Relaxed crystal structures

Ca2Pt2Sn (C2/c), relaxed in r2SCAN:
{"group": "C2/c", "cell": {"a": 9.956, "b": 5.663, "c": 8.233, "beta": 103.21}, "sites": [["Ca", "8f", 0.3495, 0.1445, 0.3498], ["Pt", "8f", 0.1337, 0.1355, -0.0015], ["Sn", "4e", 0, 0.1466, 0.25]]}

Ca2Pt3Sn (P6/mmm), relaxed in r2SCAN:
{"group": "P6/mmm", "cell": {"a": 8.924, "c": 3.919}, "sites": [["Ca", "1a", 0, 0, 0], ["Ca", "3f", 0.5, 0, 0], ["Sn", "2d", "1/3", "2/3", 0.5], ["Pt", "6m", 0.1669, 0.3338, 0.5]]}

Ca2Pt2SnSi (P21), relaxed in r2SCAN:
{"group": "P2_1", "cell": {"a": 6.554, "b": 6.487, "c": 6.718, "beta": 89.33}, "sites": [["Ca", "2a", 0.1468, 0.13, 0.9022], ["Ca", "2a", 0.3584, 0.847, 0.3825], ["Pt", "2a", 0.4474, 0.42, 0.1645], ["Pt", "2a", 0.0947, 0.5729, 0.7135], ["Sn", "2a", 0.8258, 0.8197, 0.5718], ["Si", "2a", 0.6592, 0.1553, 0.0656]]}

Na4Pt4CdSn (C2), relaxed in r2SCAN:
{"group": "C2", "cell": {"a": 9.836, "b": 5.711, "c": 8.045, "beta": 102.96}, "sites": [["Sn", "2a", 0, 0.096, 0], ["Cd", "2b", 0, 0.8703, 0.5], ["Pt", "4c", 0.1378, 0.1338, 0.7647], ["Pt", "4c", 0.8618, 0.8477, 0.7494], ["Na", "4c", 0.3533, 0.1237, 0.1067], ["Na", "4c", 0.6485, 0.849, 0.3968]]}

Na4Pt4AgSn (C2), relaxed in r2SCAN:
{"group": "C2", "cell": {"a": 9.461, "b": 5.625, "c": 8.271, "beta": 103.35}, "sites": [["Sn", "2a", 0, 0.096, 0], ["Ag", "2b", 0, 0.8391, 0.5], ["Pt", "4c", 0.1337, 0.109, 0.7629], ["Pt", "4c", 0.8668, 0.8385, 0.7526], ["Na", "4c", 0.3533, 0.1059, 0.1064], ["Na", "4c", 0.6499, 0.834, 0.4055]]}

Na2Pt2SnSi (P21), relaxed in r2SCAN:
{"group": "P2_1", "cell": {"a": 6.478, "b": 6.034, "c": 7.032, "beta": 85.41}, "sites": [["Na", "2a", 0.1515, 0.13, 0.9348], ["Na", "2a", 0.4036, 0.87, 0.3773], ["Pt", "2a", 0.4538, 0.3686, 0.1933], ["Pt", "2a", 0.1775, 0.6357, 0.7072], ["Sn", "2a", 0.8818, 0.8657, 0.5706], ["Si", "2a", 0.6505, 0.1059, 0.0254]]}
